Relaxed point defects in BaGaSmSrS5 (Ima2)

Each is one defect in a periodic cell, named by the atoms that it adds and removes. Nearby atoms may have rearranged, and its site needn't be the most stable one. Unless it was free, the lattice is the bulk crystal's, which may come from another functional.

One interstitial Sr atom (Ba8Ga8S40Sm8Sr9, charge +2), relaxed in r2SCAN:
73
Lattice="0 -8.0438 7.9609 0 -8.0438 -7.9609 13.5225 0 0" pbc="T T T"
S 10.469 -8.129 -7.862
Sr 10.213 -6.748 -5.285
Sr 3.316 -9.388 -5.208
S 8.295 -9.315 -5.153
S 5.171 -7.116 -5.242
S 1.434 -6.787 -5.161
S 12.097 -9.322 -4.948
S 3.439 -4.228 -4.065
Ba 6.756 -11.936 -3.99
Ga 6.796 -8.155 -3.972
Ba 13.519 -12.061 -3.89
S 10.093 -11.983 -3.894
Ga 0.013 -7.957 -3.872
S 8.338 -6.95 -2.874
S 11.999 -6.807 -2.751
S 5.262 -9.155 -2.719
Sm 10.163 -9.326 -2.634
S 1.573 -8.967 -2.647
Sm 3.454 -6.708 -2.628
S 5.681 -4.849 -1.632
S 5.414 -13.385 -1.419
Sr 10.209 -13.353 -1.285
Sr 3.344 -10.794 -1.315
Sr 3.429 -2.694 -1.345
S 12.065 -10.758 -1.188
Sr 10.108 -5.263 -1.216
S 12.219 -2.924 -1.245
S 8.235 -10.685 -1.12
S 1.596 -5.261 -1.121
S 1.435 -13.302 -1.04
S 8.535 -2.55 -0.502
Ga 6.735 -12.066 -0.191
Ba 6.812 -7.848 -0.167
S 3.391 -15.919 -0.052
S 10.19 -8.148 0.017
Ba 13.498 -8.02 0.02
S 3.633 -7.685 -0.004
Ba 0.15 -0.043 0.041
Ba 6.687 -15.988 0.068
Ga 13.485 -11.958 0.078
Ga 0.069 -4.095 0.057
Ga 6.845 -4.027 0.117
S 8.304 -13.27 0.956
S 5.075 -11.202 1.047
S 1.518 -10.834 1.213
S 5.194 -2.969 1.186
S 1.502 -2.866 1.205
Sm 3.241 -13.435 1.25
Sm 10.011 -10.639 1.335
S 8.248 -5.253 1.313
S 12.034 -5.115 1.286
S 11.923 -12.902 1.358
Sm 3.269 -5.223 1.376
Sm 10.298 -2.772 1.577
S 7.687 -9.359 2.409
Sr 3.493 -9.248 2.596
S 1.457 -6.776 2.749
Sr 10.177 -6.806 2.741
S 11.975 -9.33 2.937
S 5.229 -6.459 2.885
Ba 6.554 -12.72 3.289
Ga 6.708 -7.822 3.742
Ga 0.031 -8.049 3.933
Ba 0.151 -12.035 3.984
S 3.217 -4.084 4.005
S 9.731 -11.675 4.09
Sr 7.358 -10.45 5.096
S 1.571 -9.126 5.114
S 5.122 -8.832 5.132
S 8.4 -7.372 5.185
S 12.144 -6.882 5.222
Sm 3.316 -6.633 5.261
Sm 10.587 -9.251 5.573

One interstitial Sr atom (Ba8Ga8S40Sm8Sr9, charge +1, atomic moments summing to 0.6 μB), relaxed in r2SCAN:
73
Lattice="0 -8.0438 7.9609 0 -8.0438 -7.9609 13.5225 0 0" pbc="T T T"
Ba 6.665 -7.965 -7.884
S 10.573 -8.2 -7.769
Sr 10.227 -6.76 -5.265
Sr 3.307 -9.379 -5.216
S 5.169 -7.091 -5.226
S 1.419 -6.786 -5.167
S 8.286 -9.333 -5.142
S 12.087 -9.372 -4.869
S 3.429 -4.218 -4.069
Ga 6.791 -8.159 -3.973
Ba 13.513 -12.082 -3.882
S 10.055 -12.018 -3.887
Ga 0.005 -7.963 -3.868
S 8.328 -6.958 -2.866
S 5.253 -9.165 -2.734
S 1.572 -8.964 -2.653
S 12.001 -6.8 -2.749
Sm 10.153 -9.352 -2.618
Sm 3.442 -6.707 -2.631
S 5.634 -4.857 -1.616
S 5.439 -13.382 -1.461
Sr 3.457 -2.644 -1.384
Sr 10.216 -13.381 -1.259
Sr 3.344 -10.791 -1.314
S 12.081 -10.769 -1.206
Sr 10.097 -5.275 -1.212
S 1.577 -5.241 -1.156
S 12.215 -2.984 -1.23
S 8.236 -10.706 -1.108
S 1.453 -13.293 -1.036
S 8.542 -2.575 -0.511
Ga 6.746 -12.095 -0.187
Ba 6.775 -7.869 -0.16
S 3.4 -15.903 -0.049
S 10.192 -8.15 0.011
Ba 13.485 -8.022 0.022
S 3.581 -7.714 -0.046
Ba 0.187 -0.045 0.024
Ga 13.486 -11.959 0.08
Ga 0.057 -4.128 0.088
Ga 6.84 -4.018 0.09
S 8.294 -13.311 0.978
S 5.094 -11.211 1.051
S 1.52 -10.835 1.22
S 5.196 -2.934 1.16
S 1.478 -2.842 1.191
Sm 3.24 -13.423 1.262
S 8.21 -5.284 1.279
Sm 3.26 -5.187 1.319
S 12.012 -5.143 1.317
S 11.924 -12.904 1.362
Sm 9.981 -10.628 1.36
Sm 10.309 -2.771 1.573
S 7.737 -9.32 2.397
Sr 3.519 -9.219 2.586
S 1.427 -6.747 2.72
Sr 10.092 -6.833 2.788
S 5.019 -6.545 2.794
S 11.984 -9.324 2.931
Ba 6.568 -12.69 3.341
Ga 6.851 -7.561 3.698
Ga 0.029 -8.024 3.907
Ba 6.702 -3.952 3.899
Ba 0.138 -12.024 3.99
S 3.202 -4.055 3.993
S 9.742 -11.689 4.091
Sr 7.417 -10.305 5.047
S 1.572 -9.109 5.089
S 5.175 -8.752 5.099
S 12.175 -6.877 5.248
Sm 3.323 -6.622 5.21
S 8.546 -7.506 5.404
Sm 10.642 -9.249 5.594

One interstitial Sm atom (Ba8Ga8S40Sm9Sr8, charge +3), loosely relaxed in r2SCAN:
73
Lattice="0 -8.0438 7.9609 0 -8.0438 -7.9609 13.5225 0 0" pbc="T T T"
Ba 0.171 -7.991 -7.784
Ba 6.547 -7.989 -7.782
Sr 10.119 -6.844 -5.376
Sr 3.357 -9.357 -5.228
S 8.237 -9.259 -5.214
S 12.004 -9.256 -5.223
S 1.517 -6.841 -5.157
S 5.2 -6.837 -5.162
Ba 0.152 -4.227 -4.107
Ba 6.566 -4.222 -4.103
Ga 6.759 -8.026 -4.005
Ga 13.473 -8.027 -4.003
S 3.36 -4.175 -4.016
S 3.357 -12.075 -3.901
Ba 0.041 -11.97 -3.932
Ba 6.674 -11.966 -3.932
S 10.124 -11.899 -3.923
S 8.289 -6.848 -2.884
S 11.941 -6.849 -2.888
S 1.462 -9.109 -2.775
S 5.248 -9.107 -2.778
Sm 10.116 -9.324 -2.689
Sm 3.352 -6.769 -2.67
Sr 10.12 -13.375 -1.35
Sr 3.36 -2.637 -1.39
Sr 3.356 -10.699 -1.251
S 8.227 -10.765 -1.156
S 12.009 -10.766 -1.153
Sr 10.119 -5.388 -1.167
S 1.483 -5.257 -1.22
S 5.229 -5.254 -1.218
S 1.43 -13.328 -1.085
S 5.288 -13.326 -1.087
S 8.244 -3.015 -0.662
S 11.987 -3.014 -0.659
S 10.123 -8.177 -0.09
Ba 0 -8.03 -0.117
Ba 6.715 -8.025 -0.12
Ga 6.764 -12.009 0.013
Ga 13.47 -12.014 0.013
S 3.357 -7.881 -0.027
Ga 0.079 -4.241 0.204
Ga 6.634 -4.241 0.209
Sm 3.353 -5.255 1.129
S 8.314 -13.106 1.226
S 11.923 -13.111 1.224
S 1.526 -10.986 1.215
S 5.187 -10.985 1.213
Sm 10.117 -10.639 1.234
S 1.572 -2.95 1.206
S 5.141 -2.946 1.206
Sm 3.354 -13.346 1.255
S 8.105 -5.38 1.433
S 12.134 -5.383 1.429
Sm 10.117 -2.913 1.515
S 8.024 -9.215 2.565
S 12.212 -9.219 2.569
Sr 3.363 -9.299 2.67
Sr 10.123 -6.862 2.723
S 1.709 -6.691 2.89
S 5.01 -6.674 2.881
Ga 0.084 -7.833 3.704
Ga 6.637 -7.815 3.686
S 10.115 -11.377 4.192
S 8.066 -6.716 5.03
S 12.173 -6.719 5.035
S 1.058 -9.326 5.185
S 5.642 -9.307 5.171
Sm 8.49 -9.403 5.322
Sm 11.728 -9.406 5.325
Sm 3.361 -6.458 5.287
S 10.109 -8.315 7.39
S 3.36 -7.899 7.815

One interstitial Sm atom (Ba8Ga8S40Sm9Sr8, charge +2, atomic moments summing to 0.5 μB), relaxed in r2SCAN:
73
Lattice="0 -8.0438 7.9609 0 -8.0438 -7.9609 13.5225 0 0" pbc="T T T"
Ba 0.144 -8 -7.819
Ba 6.574 -7.994 -7.819
Sr 10.12 -6.857 -5.405
Sr 3.358 -9.351 -5.24
S 8.222 -9.271 -5.209
S 12.018 -9.271 -5.214
S 1.507 -6.831 -5.165
S 5.209 -6.828 -5.168
Ba 0.133 -4.19 -4.088
Ba 6.583 -4.192 -4.088
Ga 6.753 -8.029 -4.008
Ga 13.481 -8.031 -4.006
S 3.358 -4.181 -4.011
S 3.358 -12.085 -3.91
Ba 0.038 -11.97 -3.94
Ba 6.677 -11.97 -3.941
S 10.122 -11.891 -3.913
S 8.285 -6.862 -2.884
S 11.948 -6.864 -2.886
S 1.475 -9.103 -2.774
S 5.237 -9.102 -2.779
Sm 10.114 -9.328 -2.684
Sm 3.353 -6.76 -2.671
Sr 3.359 -2.624 -1.397
Sr 10.118 -13.389 -1.341
Sr 3.359 -10.712 -1.255
S 8.215 -10.763 -1.156
S 12.021 -10.76 -1.155
Sr 10.12 -5.401 -1.167
S 1.478 -5.251 -1.212
S 5.234 -5.252 -1.213
S 1.448 -13.325 -1.091
S 5.265 -13.322 -1.093
S 8.28 -3.023 -0.692
S 11.956 -3.021 -0.69
S 3.358 -15.942 -0.124
S 10.121 -8.186 -0.078
Ba 6.719 -8.017 -0.113
Ba 13.52 -8.016 -0.111
Ga 6.756 -12.015 0.006
Ga 13.48 -12.014 0.005
S 3.36 -7.88 -0.031
Ga 0.05 -4.23 0.201
Ga 6.663 -4.231 0.199
Sm 3.354 -5.25 1.135
Sm 3.355 -13.348 1.25
S 8.296 -13.111 1.224
S 11.94 -13.108 1.223
S 1.539 -10.994 1.212
S 5.176 -10.995 1.213
S 1.562 -2.945 1.2
S 5.152 -2.944 1.197
Sm 10.115 -10.636 1.279
S 8.121 -5.378 1.435
S 12.113 -5.377 1.434
Sm 10.117 -2.91 1.503
S 7.974 -9.229 2.549
S 12.262 -9.234 2.552
Sr 3.359 -9.297 2.679
Sr 10.118 -6.902 2.807
S 1.697 -6.68 2.864
S 5.016 -6.673 2.864
Ga 0.089 -7.826 3.724
Ga 6.624 -7.822 3.719
S 10.118 -11.478 4.15
S 8.016 -6.684 5.065
S 12.218 -6.686 5.066
S 1.116 -9.285 5.172
S 5.595 -9.282 5.166
Sm 8.571 -9.389 5.287
Sm 11.662 -9.392 5.287
Sm 3.355 -6.503 5.278
S 10.116 -8.295 7.511

One interstitial Ga atom (Ba8Ga9S40Sm8Sr8, charge +3), loosely relaxed in r2SCAN:
73
Lattice="0 -8.0438 7.9609 0 -8.0438 -7.9609 13.5225 0 0" pbc="T T T"
Ba 6.772 -8.075 -7.89
S 10.268 -8.093 -7.893
S 1.393 -6.684 -5.262
Sr 3.444 -9.367 -5.241
Sr 10.13 -6.741 -5.235
S 12.086 -9.359 -5.126
S 8.293 -9.31 -5.138
S 5.376 -6.807 -4.978
S 10.113 -11.973 -4.049
Ga 0.037 -8.018 -4.048
Ga 6.863 -8.129 -3.855
Ba 0.08 -4.023 -3.885
Sm 10.248 -9.499 -2.763
S 1.661 -8.959 -2.837
S 12.003 -6.92 -2.838
S 5.285 -9.231 -2.742
Sm 3.454 -6.687 -2.728
S 8.434 -7.203 -2.555
S 12.399 -10.893 -1.624
Sr 3.348 -10.819 -1.361
Sr 10.159 -13.276 -1.292
Sr 10.134 -5.223 -1.344
Sr 3.452 -2.683 -1.253
S 5.302 -13.42 -1.239
S 5.329 -5.22 -1.22
S 1.598 -5.074 -1.239
S 12.048 -2.754 -1.184
S 8.263 -10.8 -1.07
S 8.254 -2.686 -1.021
S 1.674 -13.444 -0.859
Ba 0.294 -7.625 -0.294
Ga 0.063 -12.155 -0.237
Ga 6.695 -12.106 -0.097
S 3.5 -16.037 0.021
Ba 6.588 -8.017 0.005
S 3.433 -7.802 -0.04
Ga 6.809 -4.074 0.045
Ga 0.013 -3.978 -0.021
Ba 0.094 -0.121 0.017
S 10.727 -8.756 0.187
Ga 12.284 -10.153 1.024
S 5.127 -11.048 1.121
S 1.019 -10.491 1.107
S 8.342 -5.267 1.132
S 12.005 -5.172 1.097
S 8.09 -13.287 1.242
S 11.844 -12.586 1.23
S 1.531 -2.901 1.206
Sm 3.587 -13.59 1.321
Sm 3.407 -5.272 1.327
S 5.287 -3.012 1.281
Sm 10.156 -2.702 1.307
Sm 9.446 -10.939 1.62
Sr 3.359 -9.331 2.639
S 8.084 -9.048 2.726
S 1.461 -6.857 2.732
Sr 10.189 -6.74 2.77
S 5.236 -6.723 2.855
S 11.908 -9.396 3.217
S 3.318 -12.189 3.83
Ba 0.031 -4.124 3.769
Ga 0.032 -8.008 4.032
S 3.271 -4.203 4
Ba 6.787 -4.026 3.983
Ba 6.576 -11.979 4.052
S 9.863 -11.936 4.063
Ga 6.707 -7.906 4.07
S 5.231 -9.145 5.144
S 1.575 -9.116 5.192
Sm 3.408 -6.765 5.23
S 8.301 -6.946 5.287
S 12.074 -6.881 5.259
Sm 10.108 -9.265 5.494

One interstitial Ga atom (Ba8Ga9S40Sm8Sr8, charge +1), loosely relaxed in r2SCAN:
73
Lattice="0 -8.0438 7.9609 0 -8.0438 -7.9609 13.5225 0 0" pbc="T T T"
Ba 13.51 -8.049 -7.941
Sr 9.935 -7.033 -5.434
Sr 3.376 -9.336 -5.251
S 8.201 -9.433 -5.165
S 12.074 -9.359 -5.195
S 5.305 -6.841 -5.138
S 1.467 -6.627 -5.037
Ga 11.921 -4.815 -4.292
Ba 0.004 -12.076 -3.967
S 10.174 -11.95 -4.009
Ga 6.752 -8.131 -3.992
Ga 13.516 -8.02 -4.04
S 3.675 -4.188 -3.971
Ba 6.723 -4.071 -3.987
S 5.226 -9.178 -2.757
S 1.499 -9.102 -2.785
S 8.293 -7.063 -2.791
S 11.848 -7.099 -2.836
Sm 10.14 -9.437 -2.706
Sm 3.429 -6.763 -2.666
Sr 10.12 -13.356 -1.356
Sr 3.344 -10.789 -1.286
S 5.291 -13.346 -1.165
S 8.231 -10.796 -1.171
Sr 10.104 -5.393 -1.248
S 12.078 -2.825 -1.236
Sr 3.523 -2.645 -1.178
S 1.46 -13.333 -1.087
S 12.059 -10.824 -1.11
S 1.549 -5.309 -1.089
S 5.296 -5.309 -1.098
S 8.246 -2.806 -1.149
S 10.138 -0.24 -0.068
S 3.399 -15.928 0.038
Ga 6.756 -12.073 -0.029
S 10.17 -8.218 0.003
Ba 0.012 -8.074 -0.001
Ba 6.764 -8.054 -0.015
S 3.398 -7.908 -0.026
Ga 0.009 -4.039 -0.002
Ga 6.777 -4.048 0.031
Ga 13.51 -12.085 0.101
S 11.846 -13.253 1.115
S 8.272 -13.19 1.142
S 5.243 -10.984 1.181
Sm 10.096 -10.726 1.209
S 8.298 -5.152 1.231
S 12.011 -5.15 1.187
S 1.52 -2.917 1.2
Sm 3.411 -13.407 1.297
S 1.552 -10.972 1.251
Sm 3.383 -5.333 1.289
S 5.263 -2.943 1.255
Sm 10.154 -2.783 1.273
Sr 3.483 -9.224 2.626
Sr 10.163 -6.798 2.691
S 8.239 -9.329 2.816
S 1.45 -6.781 2.769
S 5.307 -6.739 2.805
S 12.085 -9.506 2.93
S 9.826 -11.994 3.921
Ga 13.52 -8.056 3.947
Ga 6.775 -8.031 3.944
S 3.347 -4.168 3.966
Ba 6.756 -4.056 3.996
Ba 0.867 -11.609 4.307
S 5.241 -9.073 5.171
S 8.3 -6.988 5.181
S 11.987 -7.003 5.172
Sm 10.144 -9.381 5.291
S 1.642 -8.866 5.29
Sm 3.408 -6.65 5.279
Ba 6.744 -8.062 7.932

One interstitial Ga atom (Ba8Ga9S40Sm8Sr8, charge +2, atomic moments summing to 0.6 μB), loosely relaxed in r2SCAN:
73
Lattice="0 -8.0438 7.9609 0 -8.0438 -7.9609 13.5225 0 0" pbc="T T T"
Sr 9.844 -7.094 -5.484
S 8.17 -9.469 -5.165
Sr 3.387 -9.331 -5.246
S 12.039 -9.363 -5.126
S 5.317 -6.819 -5.139
S 1.487 -6.636 -5.064
Ga 11.79 -4.926 -4.378
Ga 0.022 -8.028 -4.086
Ba 0.007 -12.09 -3.955
S 10.166 -11.952 -3.99
Ga 6.745 -8.13 -3.993
S 3.627 -4.172 -3.966
Ba 6.706 -4.059 -3.987
S 11.892 -6.848 -3.016
S 5.219 -9.162 -2.752
S 8.311 -7.067 -2.816
Sm 10.111 -9.442 -2.726
S 1.46 -9.078 -2.75
Sm 3.432 -6.759 -2.654
Sr 10.116 -13.36 -1.335
Sr 3.349 -10.787 -1.291
S 5.3 -13.351 -1.157
S 8.229 -10.765 -1.178
Sr 10.077 -5.399 -1.218
S 12.074 -2.853 -1.248
S 8.26 -2.816 -1.151
Sr 3.516 -2.664 -1.188
S 1.452 -13.352 -1.071
S 12.027 -10.878 -1.069
S 1.549 -5.299 -1.086
S 5.304 -5.308 -1.112
S 10.241 -8.196 -0.068
S 10.164 -0.244 -0.065
S 3.407 -15.936 0.024
Ga 6.762 -12.061 -0.036
Ba 6.74 -8.045 -0.013
S 3.401 -7.903 -0.016
Ga 0.011 -4.036 0.009
Ga 6.778 -4.047 0.03
Ba 0.027 -0.06 0.002
Ga 0.016 -12.077 0.109
Ba 0.06 -8.071 0.054
S 8.304 -13.136 1.148
S 11.906 -13.27 1.247
S 5.248 -10.986 1.181
Sm 10.092 -10.674 1.189
S 8.29 -5.162 1.238
S 12.008 -5.138 1.203
S 1.511 -2.904 1.214
Sm 3.44 -13.41 1.279
S 1.562 -10.964 1.255
Sm 3.392 -5.329 1.303
S 5.259 -2.948 1.251
Sm 10.142 -2.801 1.287
Sr 3.497 -9.238 2.644
Sr 10.165 -6.791 2.698
S 8.254 -9.316 2.802
S 1.462 -6.782 2.791
S 5.305 -6.746 2.821
S 12.082 -9.474 2.916
S 9.883 -11.956 3.938
Ga 6.786 -8.029 3.95
Ga 0.003 -8.054 3.96
S 3.345 -4.168 3.98
Ba 6.739 -4.068 4
Ba 0.77 -11.67 4.268
S 5.262 -9.094 5.172
S 8.307 -6.986 5.193
S 12 -6.997 5.194
Sm 10.162 -9.344 5.313
S 1.644 -8.932 5.257
Sm 3.411 -6.67 5.284
Ba 6.719 -8.079 7.919

S in place of one Ba atom (Ba7Ga8S41Sm8Sr8, charge +2), loosely relaxed in r2SCAN:
72
Lattice="0 -8.0438 7.9609 0 -8.0438 -7.9609 13.5225 0 0" pbc="T T T"
Ba 6.728 -8.037 -7.943
S 8.288 -9.174 -5.299
S 5.289 -6.857 -5.231
Sr 3.281 -9.372 -5.124
Sr 10.234 -6.678 -5.141
S 11.924 -9.349 -4.935
S 1.582 -6.811 -4.829
Ba 6.706 -12.025 -3.969
S 10.009 -11.929 -3.973
Ga 6.759 -8.063 -4.041
Ba 6.747 -4.079 -3.959
Ga 13.491 -8.11 -3.904
S 3.429 -4.178 -3.939
S 5.256 -9.141 -2.783
S 8.236 -6.965 -2.782
Sm 10.11 -9.323 -2.664
S 12.004 -6.899 -2.709
S 1.46 -9.239 -2.647
Sm 3.345 -6.762 -2.566
S 1.3 -13.412 -1.472
Sr 10.19 -13.257 -1.393
Sr 3.446 -10.8 -1.259
Sr 10.033 -5.338 -1.271
Sr 3.256 -2.786 -1.312
S 12.016 -10.744 -1.168
S 1.372 -5.237 -1.177
S 5.194 -13.404 -1.093
S 8.199 -10.819 -1.136
S 5.253 -5.261 -1.093
S 8.283 -2.666 -1.084
S 11.905 -2.643 -1.08
S 11.249 -0.849 -0.267
S 3.024 -15.818 -0.034
Ga 6.763 -12.164 -0.007
Ga 13.446 -12.025 -0.048
S 10.079 -8.199 -0.006
Ba 6.736 -8.052 0.029
Ba 13.48 -8.017 0.012
S 3.37 -7.893 0.02
Ga 6.715 -3.911 -0.01
S 1.221 -14.835 0.118
Ga 0.012 -3.972 0.097
S 8.348 -13.318 1.101
S 11.978 -13.186 1.128
S 1.569 -11.126 1.133
S 8.179 -5.088 1.227
S 11.936 -5.115 1.159
S 5.174 -2.773 1.163
S 5.291 -11.029 1.255
Sm 10.131 -10.764 1.259
Sm 3.357 -5.332 1.316
S 1.544 -2.992 1.296
Sm 10.088 -2.852 1.422
Sm 3.382 -13.352 1.493
Sr 10.049 -6.78 2.638
Sr 3.368 -9.364 2.666
S 12.078 -9.4 2.765
S 8.184 -9.34 2.846
S 1.443 -6.768 2.765
S 5.31 -6.774 2.879
Ba 0.042 -12.092 3.924
Ba 13.378 -4.039 3.888
S 10.138 -11.96 3.952
Ga 13.494 -8.045 3.977
S 3.351 -4.178 4
Ga 6.756 -8.068 4.089
S 11.875 -6.913 4.966
Sm 10.149 -9.412 5.058
S 1.537 -9.151 5.081
Sm 3.387 -6.727 5.083
S 5.167 -9.086 5.295
S 8.337 -7.079 5.338

S in place of one Ba atom (Ba7Ga8S41Sm8Sr8, charge +4), loosely relaxed in r2SCAN:
72
Lattice="0 -8.0438 7.9609 0 -8.0438 -7.9609 13.5225 0 0" pbc="T T T"
Ba 6.739 -8.047 -7.955
S 8.261 -9.153 -5.347
S 5.234 -6.779 -5.198
Sr 3.291 -9.366 -5.137
S 1.498 -6.79 -5.112
Sr 10.159 -6.718 -5.105
S 11.917 -9.357 -4.92
Ga 6.776 -8.01 -4.063
Ba 6.755 -11.94 -4.005
S 9.991 -11.891 -3.967
Ga 13.491 -8.049 -3.996
Ba 13.443 -4.223 -4.042
S 3.241 -4.017 -3.97
Ba 6.786 -4.036 -3.955
S 5.276 -9.095 -2.824
S 8.252 -6.975 -2.757
S 1.5 -9.096 -2.714
S 12.017 -6.897 -2.72
Sm 3.326 -6.715 -2.668
Sm 10.135 -9.329 -2.633
Sr 10.103 -13.213 -1.381
Sr 3.503 -10.657 -1.286
Sr 10.052 -5.356 -1.251
Sr 3.354 -2.822 -1.31
S 12.06 -10.812 -1.173
S 1.419 -5.259 -1.154
S 5.263 -5.228 -1.164
S 1.328 -13.711 -1.101
S 8.196 -10.789 -1.107
S 11.918 -2.733 -1.111
S 8.276 -2.628 -1.082
S 5.157 -13.385 -1.012
S 11.378 -0.909 -0.308
S 3.111 -15.977 -0.001
Ga 6.773 -12.137 0.015
Ga 13.365 -12.139 0.048
S 10.165 -8.228 0.032
Ba 6.773 -8.012 -0.003
Ba 13.497 -8.044 -0.009
S 3.403 -7.844 -0.012
Ga 6.732 -3.917 -0.019
Ga 0.022 -4.01 0.099
S 1.557 -11.099 0.993
S 8.309 -13.317 1.127
S 11.855 -13.21 1.184
S 8.203 -5.084 1.2
S 11.984 -5.127 1.219
S 5.166 -2.83 1.175
S 5.298 -11.002 1.262
Sm 10.095 -10.77 1.286
Sm 3.374 -5.327 1.286
S 1.551 -2.983 1.27
Sm 10.111 -2.842 1.433
Sm 3.39 -13.249 1.488
Sr 3.44 -9.329 2.574
Sr 10.03 -6.734 2.659
S 8.206 -9.304 2.832
S 12.164 -9.455 2.895
S 1.568 -6.938 2.908
S 5.351 -6.689 2.864
S 10.092 -11.946 3.959
Ga 13.374 -7.914 3.97
S 3.308 -4.135 4.044
Ba 13.426 -3.998 3.958
Ga 6.766 -8.044 4.051
S 11.863 -6.763 5.003
Sm 10.118 -9.445 5.091
Sm 3.54 -6.594 5.086
S 5.121 -9.053 5.203
S 8.323 -7.084 5.346
S 1.279 -8.851 5.667
S 1.166 -7.702 7.437

S in place of one Ba atom (Ba7Ga8S41Sm8Sr8, charge -2), loosely relaxed in r2SCAN:
72
Lattice="0 -8.0438 7.9609 0 -8.0438 -7.9609 13.5225 0 0" pbc="T T T"
Ba 6.738 -8.052 -7.932
Sr 3.397 -9.215 -5.255
Sr 10.193 -6.809 -5.315
S 8.255 -9.353 -5.121
S 5.312 -6.732 -5.116
S 1.546 -6.695 -5.006
S 11.979 -9.386 -4.921
S 10.162 -11.923 -3.999
Ga 6.772 -8.062 -4.019
Ga 0.006 -8.021 -4.039
S 3.446 -4.145 -3.985
Ba 6.738 -4.01 -3.97
Ba 13.482 -12.125 -3.854
S 1.521 -9.108 -2.77
S 5.232 -9.081 -2.757
S 8.283 -6.954 -2.814
S 12.015 -6.915 -2.789
Sm 10.152 -9.377 -2.674
Sm 3.351 -6.655 -2.642
S 11.748 -2.857 -1.732
Sr 3.382 -10.789 -1.306
Sr 10.085 -5.328 -1.328
S 8.127 -2.729 -1.261
Sr 10.188 -13.388 -1.247
S 1.499 -13.292 -1.169
S 8.241 -10.822 -1.15
S 1.457 -5.113 -1.151
Sr 3.321 -2.664 -1.174
S 5.292 -13.385 -1.056
S 12.054 -10.789 -1.109
S 5.277 -5.283 -1.091
S 12.768 -1.903 -0.186
S 9.976 -0.134 -0.053
S 3.427 -15.948 0.029
Ga 0.006 -12.122 0.022
Ga 6.774 -12.081 0.018
S 10.113 -8.176 -0.038
Ba 0.001 -7.979 -0.021
Ba 6.77 -8.038 -0.022
S 3.317 -7.872 -0.02
Ga 6.757 -3.963 -0.002
Ga 0.198 -3.881 0.271
S 11.995 -5.06 1.058
S 1.55 -10.991 1.192
S 5.255 -10.94 1.192
S 8.315 -5.049 1.169
Sm 10.289 -2.609 1.195
Sm 3.37 -13.401 1.28
S 8.306 -13.121 1.266
S 11.956 -13.044 1.283
Sm 10.169 -10.723 1.319
S 5.261 -2.911 1.273
Sm 3.457 -5.379 1.393
S 1.769 -3.21 1.649
Sr 10.169 -6.682 2.635
Sr 3.379 -9.318 2.677
S 12.079 -9.243 2.699
S 5.344 -6.845 2.727
S 8.215 -9.254 2.799
S 1.465 -6.758 2.879
Ba 0.08 -12.027 3.92
S 10.113 -11.849 3.981
Ga 13.509 -8.075 4.031
Ga 6.742 -8.033 3.997
Ba 6.805 -4.034 3.991
S 3.577 -4.279 4.108
S 1.555 -9.22 5.086
S 11.922 -6.945 5.093
Sm 9.957 -9.206 5.188
S 5.21 -9.116 5.198
S 8.208 -6.828 5.162
Sm 3.317 -6.78 5.364

S in place of one Ba atom (Ba7Ga8S41Sm8Sr8, charge -4), loosely relaxed in r2SCAN:
72
Lattice="0 -8.0438 7.9609 0 -8.0438 -7.9609 13.5225 0 0" pbc="T T T"
S 13.468 -8.009 -6.743
Sr 3.036 -9.041 -5.493
Sr 10.556 -7.074 -5.541
S 8.197 -9.369 -5.182
S 5.345 -6.715 -5.196
S 11.767 -9.749 -4.692
S 1.775 -6.368 -4.703
Ga 0.004 -8.054 -4.55
Ga 6.767 -8.041 -4.065
Ba 6.841 -4.072 -4.029
Ba 0.054 -12.127 -3.916
S 9.874 -12.091 -3.905
S 3.658 -3.998 -3.904
Ba 13.475 -3.973 -3.919
S 1.435 -9.122 -2.972
S 12.091 -6.978 -2.975
S 5.219 -9.083 -2.832
S 8.291 -7.001 -2.809
Sm 10.066 -9.428 -2.654
Sm 3.457 -6.654 -2.652
Sr 3.328 -10.728 -1.405
Sr 10.202 -5.358 -1.414
S 5.38 -13.267 -1.328
S 8.14 -2.839 -1.348
Sr 10.186 -13.392 -1.243
S 1.538 -13.192 -1.194
S 11.988 -2.888 -1.196
Sr 3.345 -2.689 -1.241
S 12.037 -10.816 -1.143
S 1.49 -5.265 -1.138
S 8.232 -10.772 -1.04
S 5.281 -5.312 -1.029
Ba 13.52 -8.045 -0.164
S 3.512 -15.805 -0.05
S 9.982 -0.297 -0.069
Ga 6.79 -12.159 0.012
Ga 0 -12.122 0.032
S 10.181 -8.141 -0.039
Ba 6.76 -8.043 -0.023
S 3.337 -7.942 -0.042
Ga 0.003 -3.955 0.031
Ga 6.737 -3.93 0.011
S 5.233 -11.002 1.136
S 8.296 -5.079 1.141
S 8.345 -13.222 1.23
S 1.512 -10.948 1.231
S 12.019 -5.141 1.224
S 5.19 -2.86 1.232
Sm 3.306 -13.316 1.344
S 11.914 -12.898 1.327
Sm 10.158 -10.704 1.295
Sm 3.361 -5.378 1.306
S 1.605 -3.161 1.327
Sm 10.224 -2.774 1.34
Sr 3.402 -9.352 2.704
S 5.333 -6.804 2.748
Sr 10.13 -6.735 2.702
S 8.194 -9.286 2.76
S 12.048 -9.264 2.809
S 1.482 -6.823 2.825
Ba 6.694 -3.99 3.942
S 10.13 -11.839 3.957
Ga -0.001 -8.049 4.036
Ga 6.761 -8.041 3.981
S 3.404 -4.244 3.961
S 1.545 -9.192 5.134
S 11.976 -6.904 5.134
S 5.211 -9.036 5.222
S 8.309 -7.036 5.216
Sm 10.167 -9.348 5.305
Sm 3.343 -6.74 5.319
Ba 6.758 -8.04 7.956
